Relaxed crystal structures

LaOF (P4/nmm), relaxed in r2SCAN:
{"group": "P4/nmm", "origin": 2, "cell": {"a": 3.645, "c": 6.423}, "sites": [["La", "2c", 0.25, 0.25, 0.2689], ["F", "2a", 0.75, 0.25, 0], ["O", "2c", 0.25, 0.25, 0.6359]]}
